Relaxed structures from a DFT study of interstitial Fe at the 90° Shockley partial in Si (Fd-3m)

They can include metastable forms and reference structures, such as a clean host or a free molecule. Learned potentials proposed many of the starting structures, and made any amorphous part.

The defect in the dipole's cell (FeSi576, charge -2, net moment 0.1 μB), relaxed in r2SCAN:
577
Lattice="18.8602 -18.9094 0.0129 21.0645 18.9094 -0.0214 0 0 15.3992" pbc="T T T"
Si 19.634 -16.149 0.018
Si 21.822 -15.348 0.019
Si 15.065 -12.996 0.011
Si 21.732 -12.991 0.013
Si 17.285 -12.201 0.015
Si 23.917 -12.163 0.012
Si 10.544 -9.865 0.015
Si 17.257 -9.836 0.011
Si 23.89 -9.822 0.008
Si 19.482 -9.05 0.01
Si 19.514 -6.69 0.011
Si 8.258 -5.88 0.009
Si 15.064 -5.898 0.005
Si 21.741 -5.898 0.007
Si 28.32 -5.941 0.022
Si 28.365 -3.604 0.021
Si 15.166 -3.534 0.005
Si 21.847 -3.539 0.008
Si 3.675 -2.755 0.019
Si 17.436 -2.757 0.005
Si 24.082 -2.748 -0.002
Si 17.743 -0.41 0.013
Si 1.077 0.397 0.03
Si 19.976 0.4 -0.005
Si 20.266 2.748 0.006
Si 33.993 2.697 -0.001
Si 7.339 2.792 0.001
Si 13.75 2.889 0.017
Si 22.511 3.548 0.005
Si 36.204 3.549 -0.001
Si 15.961 3.597 0.007
Si 29.352 5.844 0.021
Si 16.02 5.933 0.01
Si 22.621 5.906 0.003
Si 31.604 6.645 -0.005
Si 18.231 6.707 0.003
Si 24.863 6.685 0.005
Si 11.642 9.059 -0.006
Si 18.248 9.053 0.006
Si 24.893 9.051 0.002
Si 13.855 9.804 0.036
Si 20.456 9.85 -0.001
Si 27.127 9.835 0.012
Si 20.418 12.205 -0.003
Si 27.102 12.21 0
Si 16.022 12.933 -0.003
Si 22.626 12.998 -0.005
Si 22.53 15.357 -0.008
Si 18.094 16.128 -0.01
Si 30.566 -2.87 0.106
Si 3.344 -0.395 0.081
Si 7.63 0.429 0.071
Si 29.308 3.453 0.05
Si 13.835 12.131 0.08
Si 13.354 0.607 0.263
Si 31.244 -0.618 0.625
Si 11.139 0.614 1.255
Si 33.384 -0.59 1.689
Si 11.72 -3.427 1.805
Si 10.581 2.865 1.759
Si 16.312 -16.147 1.935
Si 18.514 -15.346 1.943
Si 18.416 -12.989 1.937
Si 25.023 -12.956 1.923
Si 13.889 -12.257 1.934
Si 20.624 -12.197 1.936
Si 13.887 -9.865 1.927
Si 20.591 -9.841 1.933
Si 27.185 -9.815 1.906
Si 16.126 -9.063 1.938
Si 29.405 -9.088 1.927
Si 9.427 -9.039 1.941
Si 22.799 -9.04 1.934
Si 29.398 -6.767 1.932
Si 16.161 -6.688 1.94
Si 22.827 -6.689 1.932
Si 9.433 -6.637 1.929
Si 18.407 -5.907 1.937
Si 25.042 -5.907 1.925
Si 11.683 -5.825 1.868
Si 25.133 -3.554 1.927
Si 4.831 -3.531 1.948
Si 18.514 -3.545 1.94
Si 33.755 -2.889 1.932
Si 14.055 -2.704 1.909
Si 20.763 -2.749 1.93
Si 21.043 -0.398 1.915
Si 27.62 -0.437 1.874
Si 23.309 0.396 1.866
Si 37.703 0.401 1.913
Si 23.619 2.744 1.919
Si 4.073 2.764 1.933
Si 16.976 2.75 1.937
Si 32.722 3.375 1.921
Si 19.2 3.545 1.934
Si 25.907 3.499 1.917
Si 6.226 3.61 1.905
Si 12.716 3.725 1.922
Si 32.715 5.793 1.915
Si 19.303 5.899 1.93
Si 25.986 5.874 1.921
Si 12.737 6.032 1.932
Si 14.956 6.726 1.939
Si 21.525 6.699 1.928
Si 8.342 6.771 1.862
Si 28.263 9.036 1.937
Si 21.556 9.059 1.927
Si 17.155 9.84 1.934
Si 23.78 9.851 1.925
Si 17.116 12.182 1.933
Si 23.753 12.215 1.923
Si 19.306 12.987 1.925
Si 25.977 13.013 1.925
Si 19.205 15.338 1.915
Si 21.39 16.145 1.917
Si 21.076 18.505 1.928
Si 31.586 -5.981 2.013
Si 27.352 -2.792 1.952
Si 7.056 -2.704 1.956
Si 14.537 -0.378 2.009
Si 4.478 0.417 2
Si 16.753 0.397 1.962
Si 30.382 2.619 2.009
Si 28.245 6.639 1.96
Si 14.958 9.051 1.955
Si 31.569 -3.646 2.052
Si 6.791 -0.337 2.107
Si 29.837 0.295 2.274
Si 11.239 -0.344 3.463
Si 34.273 0.342 3.699
Si 9.47 3.685 3.694
Si 26.087 -9.064 3.839
Si 12.77 -9.033 3.844
Si 12.789 -6.635 3.823
Si 24.069 -2.754 3.848
Si 10.659 -2.649 3.753
Si 24.298 -0.4 3.82
Si 36.576 -0.414 3.796
Si 1.1 0.406 3.847
Si 26.52 0.367 3.768
Si 33.979 2.705 3.825
Si 13.692 2.778 3.828
Si 22.525 3.543 3.845
Si 36.203 3.531 3.834
Si 22.632 5.906 3.847
Si 9.451 6.01 3.764
Si 31.603 6.631 3.848
Si 24.875 6.689 3.843
Si 24.909 9.064 3.845
Si 20.411 12.195 3.849
Si 27.144 12.257 3.846
Si 22.617 12.989 3.846
Si 22.515 15.346 3.841
Si 18.103 16.145 3.841
Si 19.641 -16.144 3.868
Si 21.828 -15.34 3.87
Si 15.058 -13.012 3.855
Si 21.731 -12.989 3.862
Si 17.282 -12.213 3.86
Si 23.923 -12.191 3.857
Si 10.543 -9.874 3.86
Si 17.256 -9.849 3.858
Si 23.887 -9.847 3.855
Si 19.481 -9.059 3.858
Si 19.515 -6.699 3.857
Si 26.089 -6.736 3.85
Si 28.305 -6.033 3.855
Si 15.048 -5.873 3.863
Si 21.738 -5.901 3.856
Si 8.32 -5.802 3.862
Si 28.33 -3.725 3.864
Si 34.812 -3.614 3.882
Si 15.126 -3.498 3.869
Si 21.843 -3.545 3.853
Si 8.31 -3.387 3.853
Si 3.652 -2.762 3.863
Si 17.417 -2.746 3.866
Si 3.333 -0.401 3.87
Si 17.728 -0.399 3.923
Si 13.436 0.421 3.9
Si 19.994 0.396 3.874
Si 20.278 2.746 3.855
Si 26.986 2.698 3.87
Si 7.296 2.895 3.857
Si 15.91 3.545 3.859
Si 29.354 5.813 3.906
Si 15.999 5.896 3.862
Si 18.213 6.684 3.854
Si 11.644 6.774 3.852
Si 18.24 9.033 3.853
Si 11.637 9.094 3.859
Si 13.854 9.822 3.876
Si 20.446 9.839 3.852
Si 27.147 9.865 3.854
Si 13.831 12.148 3.902
Si 16.015 12.954 3.864
Si 30.469 -2.866 4.013
Si 29.324 3.409 3.959
Si 7.705 0.605 4.123
Si 29.905 -0.616 4.514
Si 9.911 0.608 5.122
Si 27.696 -0.606 5.526
Si 10.448 2.852 5.627
Si 11.71 -3.437 5.737
Si 33.41 -0.43 5.722
Si 37.702 0.397 5.713
Si 8.356 6.752 5.714
Si 21.105 18.513 5.748
Si 16.293 -16.154 5.787
Si 18.502 -15.355 5.792
Si 18.408 -12.996 5.789
Si 25.022 -12.941 5.796
Si 13.932 -12.21 5.781
Si 20.618 -12.205 5.788
Si 13.908 -9.834 5.769
Si 20.583 -9.849 5.786
Si 27.193 -9.824 5.76
Si 22.791 -9.054 5.78
Si 29.399 -9.06 5.795
Si 9.426 -9.047 5.785
Si 16.142 -9.05 5.781
Si 16.174 -6.684 5.778
Si 22.813 -6.707 5.782
Si 29.394 -6.736 5.804
Si 9.431 -6.647 5.783
Si 31.6 -5.996 5.843
Si 18.417 -5.906 5.781
Si 25.024 -5.935 5.776
Si 11.677 -5.834 5.761
Si 25.089 -3.598 5.779
Si 4.815 -3.545 5.78
Si 18.528 -3.549 5.78
Si 27.301 -2.889 5.773
Si 33.7 -2.794 5.786
Si 7.026 -2.705 5.77
Si 14.016 -2.699 5.817
Si 20.776 -2.749 5.781
Si 21.069 -0.402 5.791
Si 4.318 0.411 5.822
Si 16.592 0.401 5.845
Si 23.308 0.404 5.772
Si 16.964 2.741 5.784
Si 4.077 2.775 5.783
Si 23.604 2.753 5.779
Si 19.194 3.537 5.775
Si 25.875 3.528 5.775
Si 32.849 3.504 5.784
Si 6.235 3.633 5.8
Si 12.663 3.582 5.754
Si 12.705 5.928 5.763
Si 19.302 5.895 5.777
Si 25.974 5.894 5.775
Si 32.775 5.878 5.771
Si 14.919 6.694 5.783
Si 21.526 6.691 5.772
Si 28.229 6.662 5.802
Si 14.935 9.035 5.797
Si 28.257 9.049 5.782
Si 21.556 9.051 5.773
Si 17.144 9.815 5.777
Si 23.78 9.841 5.77
Si 17.116 12.157 5.774
Si 23.748 12.205 5.767
Si 19.302 12.988 5.772
Si 25.968 13.002 5.767
Si 19.212 15.345 5.767
Si 21.4 16.149 5.768
Si 31.571 -3.673 5.895
Si 6.527 -0.37 5.883
Si 14.271 -0.34 5.945
Si 30.625 2.674 5.88
Si 31.218 0.364 6.177
Si 9.816 -0.371 7.309
Si 10.41 -2.68 7.595
Si 24.457 -0.405 7.644
Si 26.783 0.333 7.551
Si 34.508 0.369 7.612
Si 9.467 3.677 7.587
Si 9.442 6.001 7.641
Si 19.636 -16.147 7.719
Si 21.825 -15.345 7.719
Si 15.064 -12.997 7.713
Si 21.735 -12.987 7.713
Si 17.286 -12.202 7.715
Si 23.921 -12.157 7.712
Si 10.544 -9.865 7.713
Si 17.256 -9.837 7.711
Si 23.896 -9.814 7.708
Si 12.778 -9.053 7.695
Si 19.482 -9.05 7.711
Si 26.104 -9.031 7.686
Si 12.809 -6.669 7.673
Si 19.515 -6.69 7.711
Si 26.125 -6.69 7.702
Si 8.258 -5.879 7.706
Si 15.063 -5.898 7.704
Si 21.742 -5.897 7.709
Si 28.338 -5.922 7.726
Si 28.384 -3.575 7.741
Si 34.805 -3.632 7.687
Si 8.186 -3.506 7.696
Si 15.165 -3.535 7.704
Si 21.851 -3.538 7.71
Si 3.674 -2.754 7.721
Si 17.435 -2.758 7.704
Si 24.089 -2.748 7.705
Si 17.743 -0.411 7.711
Si 36.72 -0.409 7.667
Si 1.083 0.399 7.734
Si 19.976 0.399 7.691
Si 20.265 2.747 7.703
Si 27.022 2.696 7.665
Si 34.005 2.706 7.715
Si 7.34 2.794 7.701
Si 13.749 2.889 7.715
Si 29.33 3.428 7.743
Si 22.509 3.548 7.7
Si 36.216 3.547 7.705
Si 15.961 3.596 7.704
Si 29.358 5.828 7.717
Si 16.021 5.931 7.704
Si 22.621 5.905 7.7
Si 31.603 6.644 7.695
Si 11.647 6.743 7.683
Si 18.23 6.707 7.702
Si 24.862 6.686 7.7
Si 11.642 9.066 7.693
Si 18.248 9.053 7.704
Si 24.893 9.052 7.698
Si 13.85 9.825 7.724
Si 27.125 9.84 7.704
Si 20.455 9.85 7.698
Si 20.418 12.206 7.697
Si 27.101 12.213 7.695
Si 16.018 12.942 7.691
Si 22.627 12.998 7.695
Si 22.529 15.357 7.696
Si 18.101 16.135 7.69
Si 3.348 -0.394 7.782
Si 7.632 0.431 7.771
Si 13.823 12.159 7.758
Si 30.603 -2.855 7.866
Si 13.353 0.606 7.961
Si 31.125 -0.607 8.376
Si 11.14 0.614 8.954
Si 33.333 -0.605 9.375
Si 11.72 -3.426 9.504
Si 10.581 2.865 9.458
Si 16.314 -16.147 9.645
Si 18.516 -15.345 9.645
Si 18.417 -12.988 9.638
Si 25.023 -12.955 9.622
Si 13.89 -12.254 9.636
Si 20.625 -12.195 9.636
Si 13.887 -9.862 9.628
Si 20.594 -9.839 9.633
Si 27.186 -9.814 9.607
Si 16.126 -9.062 9.638
Si 29.403 -9.086 9.628
Si 9.426 -9.035 9.637
Si 22.802 -9.036 9.634
Si 29.398 -6.763 9.64
Si 16.161 -6.687 9.639
Si 22.832 -6.686 9.633
Si 9.433 -6.633 9.627
Si 18.406 -5.907 9.636
Si 25.048 -5.901 9.628
Si 11.683 -5.823 9.567
Si 4.832 -3.531 9.648
Si 18.514 -3.545 9.639
Si 25.148 -3.549 9.633
Si 33.746 -2.895 9.628
Si 14.055 -2.703 9.607
Si 20.761 -2.748 9.629
Si 21.042 -0.398 9.61
Si 27.624 -0.421 9.602
Si 23.308 0.396 9.56
Si 37.701 0.401 9.621
Si 23.616 2.745 9.612
Si 4.075 2.764 9.634
Si 16.975 2.751 9.635
Si 32.72 3.389 9.633
Si 19.2 3.545 9.631
Si 25.902 3.502 9.605
Si 6.226 3.611 9.605
Si 12.717 3.725 9.62
Si 32.715 5.803 9.618
Si 19.303 5.899 9.628
Si 25.985 5.877 9.614
Si 12.737 6.032 9.629
Si 14.956 6.727 9.63
Si 21.525 6.699 9.625
Si 28.24 6.654 9.642
Si 8.342 6.772 9.562
Si 28.26 9.045 9.626
Si 14.958 9.051 9.637
Si 21.556 9.059 9.625
Si 17.154 9.844 9.629
Si 23.78 9.85 9.623
Si 17.113 12.188 9.629
Si 23.753 12.215 9.622
Si 19.304 12.99 9.623
Si 25.977 13.013 9.623
Si 19.196 15.341 9.623
Si 21.385 16.145 9.619
Si 21.075 18.505 9.627
Si 31.591 -6 9.718
Si 27.368 -2.777 9.679
Si 7.057 -2.704 9.655
Si 14.537 -0.378 9.707
Si 4.48 0.417 9.701
Si 16.753 0.398 9.659
Si 30.375 2.635 9.73
Si 31.575 -3.676 9.809
Si 6.793 -0.337 9.806
Si 29.822 0.317 10.078
Si 11.239 -0.344 11.162
Si 34.235 0.332 11.399
Si 9.47 3.681 11.393
Si 26.091 -9.056 11.539
Si 12.771 -9.028 11.544
Si 12.789 -6.632 11.522
Si 24.067 -2.753 11.546
Si 10.66 -2.649 11.452
Si 24.283 -0.398 11.519
Si 36.551 -0.416 11.491
Si 1.101 0.407 11.546
Si 26.495 0.383 11.473
Si 33.969 2.702 11.532
Si 13.693 2.779 11.527
Si 22.524 3.544 11.542
Si 36.195 3.531 11.538
Si 22.631 5.906 11.545
Si 9.449 6.005 11.463
Si 31.6 6.646 11.546
Si 24.875 6.69 11.54
Si 18.239 9.035 11.55
Si 24.909 9.065 11.543
Si 27.147 9.866 11.55
Si 20.409 12.195 11.548
Si 27.144 12.257 11.544
Si 22.617 12.988 11.545
Si 22.514 15.344 11.541
Si 18.082 16.144 11.546
Si 19.643 -16.144 11.569
Si 21.829 -15.339 11.569
Si 15.057 -13.011 11.557
Si 21.732 -12.988 11.561
Si 17.281 -12.213 11.56
Si 23.925 -12.188 11.557
Si 10.542 -9.865 11.558
Si 17.256 -9.849 11.558
Si 23.891 -9.842 11.555
Si 19.481 -9.059 11.557
Si 19.514 -6.699 11.556
Si 26.103 -6.724 11.551
Si 28.315 -5.996 11.557
Si 15.049 -5.871 11.562
Si 21.737 -5.9 11.555
Si 8.32 -5.801 11.562
Si 28.384 -3.678 11.59
Si 34.783 -3.609 11.596
Si 15.126 -3.496 11.568
Si 21.841 -3.546 11.551
Si 8.31 -3.387 11.553
Si 3.651 -2.764 11.563
Si 17.416 -2.744 11.565
Si 3.333 -0.403 11.569
Si 17.727 -0.397 11.621
Si 13.437 0.421 11.599
Si 19.993 0.397 11.571
Si 20.278 2.747 11.553
Si 26.962 2.712 11.564
Si 7.295 2.893 11.556
Si 15.911 3.548 11.556
Si 29.277 3.473 11.632
Si 15.999 5.899 11.558
Si 29.341 5.857 11.59
Si 18.214 6.685 11.551
Si 11.643 6.768 11.55
Si 11.635 9.087 11.557
Si 13.86 9.792 11.569
Si 20.446 9.839 11.55
Si 13.847 12.11 11.586
Si 16.014 12.958 11.562
Si 30.53 -2.818 11.761
Si 7.705 0.603 11.823
Si 29.888 -0.541 12.337
Si 9.91 0.606 12.823
Si 27.673 -0.57 13.232
Si 10.448 2.851 13.326
Si 11.711 -3.436 13.437
Si 33.385 -0.443 13.427
Si 37.692 0.395 13.406
Si 8.351 6.741 13.413
Si 21.098 18.512 13.442
Si 16.29 -16.155 13.488
Si 18.499 -15.356 13.491
Si 18.408 -12.997 13.488
Si 25.017 -12.947 13.495
Si 13.932 -12.202 13.48
Si 20.617 -12.206 13.487
Si 13.91 -9.829 13.468
Si 20.583 -9.849 13.485
Si 27.184 -9.838 13.459
Si 22.791 -9.054 13.479
Si 29.389 -9.083 13.494
Si 9.426 -9.045 13.487
Si 16.144 -9.047 13.48
Si 29.366 -6.764 13.501
Si 16.175 -6.681 13.477
Si 22.813 -6.707 13.48
Si 9.432 -6.645 13.483
Si 31.597 -6.128 13.543
Si 18.418 -5.905 13.48
Si 25.023 -5.933 13.473
Si 11.677 -5.832 13.461
Si 25.091 -3.595 13.473
Si 4.816 -3.548 13.479
Si 18.527 -3.548 13.479
Si 27.294 -2.866 13.472
Si 33.678 -2.815 13.515
Si 7.026 -2.707 13.469
Si 14.017 -2.698 13.517
Si 20.774 -2.748 13.478
Si 21.062 -0.4 13.49
Si 4.316 0.408 13.521
Si 16.593 0.404 13.544
Si 23.296 0.408 13.471
Si 16.964 2.744 13.484
Si 4.075 2.772 13.482
Si 23.599 2.756 13.478
Si 30.558 2.772 13.54
Si 19.196 3.539 13.475
Si 25.866 3.537 13.477
Si 32.825 3.514 13.478
Si 6.232 3.628 13.499
Si 12.664 3.58 13.454
Si 12.706 5.926 13.462
Si 19.301 5.897 13.476
Si 25.971 5.901 13.476
Si 32.777 5.889 13.464
Si 14.921 6.688 13.484
Si 21.527 6.691 13.472
Si 28.224 6.675 13.502
Si 14.939 9.027 13.5
Si 21.556 9.051 13.472
Si 28.254 9.057 13.483
Si 17.146 9.814 13.476
Si 23.78 9.839 13.47
Si 17.115 12.156 13.473
Si 23.748 12.203 13.467
Si 19.3 12.988 13.471
Si 25.969 12.998 13.468
Si 19.206 15.345 13.466
Si 21.395 16.148 13.466
Si 31.587 -3.857 13.578
Si 6.526 -0.372 13.582
Si 14.272 -0.338 13.645
Fe 31.427 -1.609 13.688
Si 31.266 0.611 14.03
Si 9.816 -0.372 15.009
Si 26.755 0.344 15.247
Si 10.41 -2.681 15.295
Si 24.441 -0.404 15.344
Si 34.517 0.37 15.298
Si 9.466 3.675 15.287
Si 9.441 5.997 15.341
Si 12.778 -9.052 15.395
Si 26.096 -9.043 15.384
Si 12.81 -6.669 15.373
Si 26.112 -6.706 15.397
Si 34.797 -3.645 15.393
Si 8.186 -3.507 15.397
Si 36.72 -0.416 15.36
Si 27.01 2.704 15.367
Si 11.647 6.737 15.383
